Relaxed structures: P21/m Ta2Se3(10-1) on Pmn21 AgCd2GaS4(100)

4 cells of Ta2Se3(10-1) on 3 of AgCd2GaS4(100), with [010] along [010]; the film is strained by +1.1% and +0.0% in the plane and −0.1% along its normal. The learned potential PET-MAD placed the film on the substrate, for up to three pairs of terminations. DFT then relaxed up to 6 Å on each side of the interface, with the rest of the substrate held and the rest of the film rigid, and the same atoms of each slab alone.

The interface (18 Ag, 36 Cd, 18 Ga, 72 S, 48 Se and 32 Ta atoms), relaxed in r2SCAN+rVV10:
224
Lattice="0 6.9023 0 -19.8274 0 0 0 0 48" pbc="T T F"
S -17.567 1.436 6.633
S -10.958 1.436 6.633
S -4.349 1.436 6.633
S -13.917 5.937 6.729
S -7.308 5.937 6.729
S -0.699 5.937 6.729
Ag -16.299 6.31 7.342
Ag -9.69 6.31 7.342
Ag -3.08 6.31 7.342
Ga -19.545 0.88 7.36
Ga -12.935 0.88 7.36
Ga -6.326 0.88 7.36
Cd -16.528 2.227 8.786
S -13.964 2.232 8.812
Cd -9.919 2.227 8.786
S -7.355 2.232 8.812
Cd -3.31 2.227 8.786
S -0.746 2.232 8.812
Cd -19.796 4.655 8.762
Cd -13.187 4.655 8.762
Cd -6.578 4.655 8.762
S -17.255 4.667 9.016
S -10.646 4.667 9.016
S -4.037 4.667 9.016
S -17.244 0.946 10.882
S -10.635 0.946 10.882
S -4.026 0.946 10.882
S -14.228 5.622 10.885
S -7.619 5.622 10.885
S -1.01 5.622 10.885
Ga -16.508 5.684 10.909
Ga -9.899 5.684 10.909
Ga -3.289 5.684 10.909
Ag -19.781 1.029 10.974
Ag -13.172 1.029 10.974
Ag -6.563 1.029 10.974
S -17.26 4.667 12.8
S -10.651 4.667 12.8
S -4.042 4.667 12.8
Cd -16.492 2.244 12.916
Cd -9.883 2.244 12.916
Cd -3.274 2.244 12.916
Cd -19.797 4.659 12.96
Cd -13.188 4.659 12.96
Cd -6.579 4.659 12.96
S -13.955 2.236 13.076
S -7.346 2.236 13.076
S -0.737 2.236 13.076
Ga -19.816 1.214 14.972
S -17.541 1.226 14.972
Ga -13.207 1.214 14.972
S -10.932 1.226 14.972
Ga -6.598 1.214 14.972
S -4.323 1.226 14.972
Ag -16.515 5.79 14.972
Ag -9.906 5.79 14.972
Ag -3.297 5.79 14.972
S -13.981 5.974 14.972
S -7.372 5.974 14.972
S -0.762 5.974 14.972
S -13.955 2.236 16.868
S -7.346 2.236 16.868
S -0.737 2.236 16.868
Cd -16.492 2.244 17.028
Cd -9.883 2.244 17.028
Cd -3.274 2.244 17.028
Cd -19.797 4.659 16.983
Cd -13.188 4.659 16.983
Cd -6.579 4.659 16.983
S -17.26 4.667 17.143
S -10.651 4.667 17.143
S -4.042 4.667 17.143
S -17.285 0.928 19.039
S -10.676 0.928 19.039
S -4.067 0.928 19.039
Ag -19.82 1.112 19.039
Ag -13.21 1.112 19.039
Ag -6.601 1.112 19.039
Ga -16.511 5.688 19.039
S -14.236 5.676 19.039
Ga -9.902 5.688 19.039
S -7.627 5.676 19.039
Ga -3.293 5.688 19.039
S -1.018 5.676 19.039
S -17.26 4.667 20.936
S -10.651 4.667 20.936
S -4.042 4.667 20.936
Cd -16.492 2.244 21.051
Cd -9.883 2.244 21.051
Cd -3.274 2.244 21.051
Cd -19.797 4.659 21.096
Cd -13.188 4.659 21.096
Cd -6.579 4.659 21.096
S -13.955 2.236 21.211
S -7.346 2.236 21.211
S -0.737 2.236 21.211
Ga -19.816 1.214 23.107
S -17.541 1.226 23.107
Ga -13.207 1.214 23.107
S -10.932 1.226 23.107
Ga -6.598 1.214 23.107
S -4.323 1.226 23.107
Ag -16.515 5.79 23.107
Ag -9.906 5.79 23.107
Ag -3.297 5.79 23.107
S -13.981 5.974 23.107
S -7.372 5.974 23.107
S -0.762 5.974 23.107
S -14.029 2.321 24.89
S -7.327 2.262 24.987
S -0.715 2.194 25.068
Cd -9.858 2.269 25.118
Cd -19.79 4.649 25.091
Cd -13.171 4.714 25.142
Cd -6.573 4.699 25.136
Cd -16.561 2.181 25.231
Cd -3.274 2.164 25.196
S -4.026 4.6 25.216
S -17.258 4.641 25.262
S -10.63 4.689 25.338
Ag -13.248 1.126 26.895
S -10.687 0.963 27.119
Ga -3.277 5.573 27.124
S -4.039 0.833 27.221
Ag -6.611 1.224 27.186
Ga -16.521 5.626 27.188
S -0.978 5.601 27.215
S -14.235 5.666 27.22
S -7.553 5.689 27.241
Ga -9.836 5.757 27.213
S -17.269 0.894 27.296
Ag -19.822 1.083 27.329
Cd -19.672 3.965 28.718
Cd -9.663 2.55 28.762
Cd -13.013 4.247 28.893
Cd -2.936 2.211 29.009
Cd -16.054 2.352 29.037
Cd -6.441 4.197 28.956
S -3.963 4.512 28.968
S -17.291 4.551 29.024
S -13.677 1.943 29.185
S -10.581 4.852 29.173
S -7.401 2.007 29.416
S -0.614 1.89 29.771
Se -15.507 5.414 31.782
Se -5.713 5.43 31.806
Se -12.389 0.243 31.891
Se -2.565 0.189 31.87
Se -12.435 3.658 32.011
Se -2.559 3.692 31.989
Se -15.695 1.964 32.051
Se -5.746 1.972 32.129
Se -18.588 0.187 32.243
Se -8.708 0.225 32.303
Se -18.632 3.724 32.26
Se -8.719 3.691 32.328
Ta -0.622 1.932 32.638
Ta -0.651 5.438 32.745
Ta -10.543 1.947 32.811
Ta -10.551 5.415 32.792
Ta -3.867 5.442 33.541
Ta -13.684 1.792 33.554
Ta -3.718 1.852 33.562
Ta -13.718 5.516 33.559
Ta -16.259 0.033 33.71
Ta -16.364 3.947 33.701
Ta -6.394 0.039 33.75
Ta -6.433 3.916 33.751
Ta -19.465 0.223 34.724
Ta -19.468 3.699 34.737
Ta -9.559 0.216 34.81
Ta -9.571 3.69 34.822
Se -1.475 1.953 35.073
Se -1.521 5.418 35.124
Se -11.424 1.942 35.176
Se -14.367 3.662 35.21
Se -11.443 5.415 35.167
Se -4.438 3.654 35.275
Se -14.378 0.219 35.4
Se -4.444 0.215 35.363
Se -17.505 1.975 35.42
Se -7.585 1.965 35.486
Se -17.532 5.424 35.536
Se -7.613 5.413 35.577
Se -19.631 0.237 37.83
Se -9.717 0.237 37.83
Se -19.631 3.688 37.83
Se -9.717 3.688 37.83
Se -12.827 1.964 37.934
Se -2.913 1.964 37.934
Se -12.827 5.415 37.934
Se -2.913 5.415 37.934
Se -15.735 0.238 38.124
Se -5.821 0.238 38.124
Se -15.735 3.689 38.124
Se -5.821 3.689 38.124
Ta -17.643 1.965 38.455
Ta -7.729 1.965 38.455
Ta -17.643 5.417 38.455
Ta -7.729 5.417 38.455
Ta -10.927 1.962 39.601
Ta -1.013 1.962 39.601
Ta -10.927 5.413 39.601
Ta -1.013 5.413 39.601
Ta -13.406 0.239 39.709
Ta -3.492 0.239 39.709
Ta -13.406 3.69 39.709
Ta -3.492 3.69 39.709
Ta -16.614 0.232 40.469
Ta -6.7 0.232 40.469
Ta -16.614 3.683 40.469
Ta -6.7 3.683 40.469
Se -18.438 1.96 40.993
Se -8.524 1.96 40.993
Se -18.438 5.411 40.993
Se -8.524 5.411 40.993
Se -14.761 1.962 41.279
Se -4.848 1.962 41.279
Se -14.761 5.413 41.279
Se -4.848 5.413 41.279
Se -11.514 0.233 41.414
Se -1.6 0.233 41.414
Se -11.514 3.684 41.414
Se -1.6 3.684 41.414

The strained slab of P21/m Ta2Se3(10-1) alone (48 Se and 32 Ta atoms), relaxed in r2SCAN+rVV10:
80
Lattice="0 6.9023 0 -19.8274 0 0 0 0 23.04" pbc="T T F"
Se -5.627 1.988 6.697
Se -15.54 5.439 6.697
Se -2.43 0.281 6.785
Se -12.344 3.732 6.786
Se -12.395 0.283 6.859
Se -2.481 3.734 6.859
Se -15.622 1.986 6.956
Se -5.708 5.438 6.956
Se -18.613 0.259 7.206
Se -8.672 0.291 7.232
Se -18.586 3.742 7.232
Se -8.7 3.71 7.206
Ta -10.536 1.984 7.718
Ta -0.595 2.02 7.717
Ta -0.622 5.435 7.718
Ta -10.508 5.471 7.717
Ta -3.789 1.904 8.434
Ta -13.702 5.355 8.434
Ta -13.626 2.169 8.465
Ta -3.712 5.621 8.465
Ta -16.321 0.04 8.617
Ta -6.301 0.442 8.631
Ta -6.407 3.491 8.617
Ta -16.215 3.893 8.631
Ta -19.43 0.269 9.72
Ta -9.541 0.267 9.726
Ta -19.455 3.718 9.726
Ta -9.517 3.72 9.72
Se -14.318 0.296 10.112
Se -11.4 2.006 10.091
Se -1.487 1.987 10.075
Se -4.404 3.747 10.112
Se -11.4 5.438 10.075
Se -1.486 5.457 10.092
Se -4.41 0.303 10.299
Se -14.324 3.754 10.299
Se -17.452 1.989 10.371
Se -7.538 5.441 10.371
Se -7.565 1.985 10.455
Se -17.479 5.436 10.455
Se -19.588 0.263 12.748
Se -9.675 0.263 12.748
Se -19.588 3.715 12.748
Se -9.675 3.715 12.748
Se -12.784 1.99 12.852
Se -2.871 1.99 12.852
Se -12.784 5.441 12.852
Se -2.871 5.441 12.852
Se -15.692 0.265 13.042
Se -5.779 0.265 13.042
Se -15.692 3.716 13.042
Se -5.779 3.716 13.042
Ta -17.6 1.992 13.373
Ta -7.686 1.992 13.373
Ta -17.6 5.443 13.373
Ta -7.686 5.443 13.373
Ta -10.884 1.989 14.519
Ta -0.97 1.989 14.519
Ta -10.884 5.44 14.519
Ta -0.97 5.44 14.519
Ta -13.363 0.266 14.627
Ta -3.45 0.266 14.627
Ta -13.363 3.717 14.627
Ta -3.45 3.717 14.627
Ta -16.571 0.258 15.387
Ta -6.657 0.258 15.387
Ta -16.571 3.71 15.387
Ta -6.657 3.71 15.387
Se -18.395 1.986 15.911
Se -8.481 1.986 15.911
Se -18.395 5.438 15.911
Se -8.481 5.438 15.911
Se -14.719 1.988 16.198
Se -4.805 1.988 16.198
Se -14.719 5.439 16.198
Se -4.805 5.439 16.198
Se -11.471 0.259 16.332
Se -1.557 0.259 16.332
Se -11.471 3.71 16.332
Se -1.557 3.71 16.332

The interface (18 Ag, 36 Cd, 18 Ga, 72 S, 48 Se and 32 Ta atoms), relaxed in r2SCAN+rVV10:
224
Lattice="0 6.9023 0 -19.8274 0 0 0 0 48" pbc="T T F"
S -17.143 4.896 6.543
S -10.534 4.896 6.543
S -3.925 4.896 6.543
S -13.887 2.275 7.102
S -7.278 2.275 7.102
S -0.669 2.275 7.102
Cd -19.367 4.504 7.398
Cd -12.758 4.504 7.398
Cd -6.149 4.504 7.398
Cd -16.291 2.828 7.471
Cd -9.682 2.828 7.471
Cd -3.073 2.828 7.471
Ag -16.594 5.634 8.887
Ag -9.984 5.634 8.887
Ag -3.375 5.634 8.887
Ga -19.783 1.249 8.983
S -17.486 1.209 8.98
Ga -13.174 1.249 8.983
S -10.877 1.209 8.98
Ga -6.564 1.249 8.983
S -4.268 1.209 8.98
S -13.99 6.006 8.994
S -7.381 6.006 8.994
S -0.772 6.006 8.994
S -13.935 2.262 10.898
S -7.326 2.262 10.898
S -0.717 2.262 10.898
Cd -19.794 4.694 11.002
Cd -13.184 4.694 11.002
Cd -6.575 4.694 11.002
Cd -16.478 2.215 11.06
Cd -9.868 2.215 11.06
Cd -3.259 2.215 11.06
S -17.246 4.654 11.158
S -10.637 4.654 11.158
S -4.028 4.654 11.158
S -17.285 0.928 13.059
S -10.676 0.928 13.059
S -4.067 0.928 13.059
Ag -19.82 1.112 13.059
Ag -13.21 1.112 13.059
Ag -6.601 1.112 13.059
Ga -16.511 5.688 13.059
S -14.236 5.676 13.059
Ga -9.902 5.688 13.059
S -7.627 5.676 13.059
Ga -3.293 5.688 13.059
S -1.018 5.676 13.059
S -17.26 4.667 14.956
S -10.651 4.667 14.956
S -4.042 4.667 14.956
Cd -16.492 2.244 15.071
Cd -9.883 2.244 15.071
Cd -3.274 2.244 15.071
Cd -19.797 4.659 15.116
Cd -13.188 4.659 15.116
Cd -6.579 4.659 15.116
S -13.955 2.236 15.231
S -7.346 2.236 15.231
S -0.737 2.236 15.231
Ga -19.816 1.214 17.127
S -17.541 1.226 17.127
Ga -13.207 1.214 17.127
S -10.932 1.226 17.127
Ga -6.598 1.214 17.127
S -4.323 1.226 17.127
Ag -16.515 5.79 17.127
Ag -9.906 5.79 17.127
Ag -3.297 5.79 17.127
S -13.981 5.974 17.127
S -7.372 5.974 17.127
S -0.762 5.974 17.127
S -13.955 2.236 19.023
S -7.346 2.236 19.023
S -0.737 2.236 19.023
Cd -19.797 4.659 19.138
Cd -13.188 4.659 19.138
Cd -6.579 4.659 19.138
Cd -16.492 2.244 19.183
Cd -9.883 2.244 19.183
Cd -3.274 2.244 19.183
S -17.26 4.667 19.298
S -10.651 4.667 19.298
S -4.042 4.667 19.298
S -17.285 0.928 21.195
S -10.676 0.928 21.195
S -4.067 0.928 21.195
Ag -19.82 1.112 21.195
Ag -13.21 1.112 21.195
Ag -6.601 1.112 21.195
Ga -16.511 5.688 21.195
S -14.236 5.676 21.195
Ga -9.902 5.688 21.195
S -7.627 5.676 21.195
Ga -3.293 5.688 21.195
S -1.018 5.676 21.195
S -17.26 4.667 23.091
S -10.651 4.667 23.091
S -4.042 4.667 23.091
Cd -16.492 2.244 23.206
Cd -9.883 2.244 23.206
Cd -3.274 2.244 23.206
Cd -19.797 4.659 23.251
Cd -13.188 4.659 23.251
Cd -6.579 4.659 23.251
S -13.955 2.236 23.366
S -7.346 2.236 23.366
S -0.737 2.236 23.366
Ga -19.805 1.187 25.235
S -4.344 1.223 25.228
Ag -16.48 5.841 25.209
Ag -3.289 5.807 25.247
Ag -9.905 5.926 25.177
S -13.951 6.022 25.224
S -17.534 1.249 25.255
Ga -6.621 1.224 25.276
Ga -13.178 1.265 25.27
S -0.746 5.935 25.296
S -7.364 5.965 25.275
S -10.899 1.369 25.367
S -0.75 2.186 27.12
S -13.961 2.291 27.145
S -7.299 2.227 27.213
Cd -3.287 2.245 27.265
Cd -19.818 4.603 27.343
S -17.287 4.617 27.317
Cd -13.263 4.731 27.282
Cd -6.587 4.697 27.341
Cd -16.486 2.221 27.371
S -4.03 4.657 27.427
S -10.712 4.799 27.39
Cd -9.829 2.418 27.471
Ga -16.334 6.043 28.746
Ag -0.017 0.455 28.791
Ga -9.677 6.154 28.832
Ag -12.947 0.866 28.98
Ga -2.993 5.931 28.966
Ag -6.317 0.665 29.083
S -17.45 0.935 29.278
S -3.878 0.989 29.319
S -14.273 5.688 29.326
S -7.686 5.526 29.43
S -10.547 1.142 29.574
S -0.984 5.229 29.599
Se -15.568 1.337 31.949
Se -5.665 4.776 31.933
Se -12.487 3.064 32.035
Se -2.56 3.058 32.037
Se -12.466 6.473 32.113
Se -5.822 1.326 32.206
Se -15.733 4.779 32.219
Se -2.624 6.548 32.183
Se -18.678 3.045 32.377
Se -8.736 3.076 32.414
Se -18.671 6.555 32.426
Se -8.764 6.463 32.463
Ta -10.568 1.335 32.859
Ta -0.706 1.349 32.917
Ta -10.613 4.743 32.93
Ta -0.673 4.807 32.86
Ta -13.769 1.332 33.687
Ta -3.826 1.485 33.717
Ta -3.871 4.703 33.7
Ta -13.723 4.777 33.71
Ta -16.37 2.837 33.862
Ta -6.406 3.259 33.867
Ta -6.498 6.247 33.863
Ta -16.352 6.728 33.863
Ta -9.607 3.04 34.909
Ta -19.511 3.07 34.889
Ta -19.529 6.516 34.91
Ta -9.607 6.495 34.935
Se -11.474 1.323 35.244
Se -1.555 1.355 35.302
Se -11.475 4.764 35.306
Se -1.554 4.782 35.252
Se -4.503 6.534 35.38
Se -14.417 3.051 35.451
Se -4.511 3.086 35.543
Se -14.406 6.506 35.454
Se -7.632 1.313 35.59
Se -17.541 4.789 35.581
Se -17.582 1.334 35.681
Se -7.671 4.764 35.698
Se -19.678 3.057 37.966
Se -9.764 3.057 37.966
Se -19.678 6.508 37.966
Se -9.764 6.508 37.966
Se -12.874 1.33 38.07
Se -2.96 1.33 38.07
Se -12.874 4.781 38.07
Se -2.96 4.781 38.07
Se -15.782 3.055 38.26
Se -5.868 3.055 38.26
Se -15.782 6.507 38.26
Se -5.868 6.507 38.26
Ta -17.689 1.328 38.591
Ta -7.776 1.328 38.591
Ta -17.689 4.779 38.591
Ta -7.776 4.779 38.591
Ta -10.973 1.331 39.737
Ta -1.06 1.331 39.737
Ta -10.973 4.782 39.737
Ta -1.06 4.782 39.737
Ta -13.453 3.054 39.845
Ta -3.539 3.054 39.845
Ta -13.453 6.506 39.845
Ta -3.539 6.506 39.845
Ta -16.66 3.062 40.605
Ta -6.747 3.062 40.605
Ta -16.66 6.513 40.605
Ta -6.747 6.513 40.605
Se -18.484 1.334 41.13
Se -8.571 1.334 41.13
Se -18.484 4.785 41.13
Se -8.571 4.785 41.13
Se -14.808 1.332 41.416
Se -4.894 1.332 41.416
Se -14.808 4.783 41.416
Se -4.894 4.783 41.416
Se -11.56 3.061 41.55
Se -1.647 3.061 41.55
Se -11.56 6.512 41.55
Se -1.647 6.512 41.55
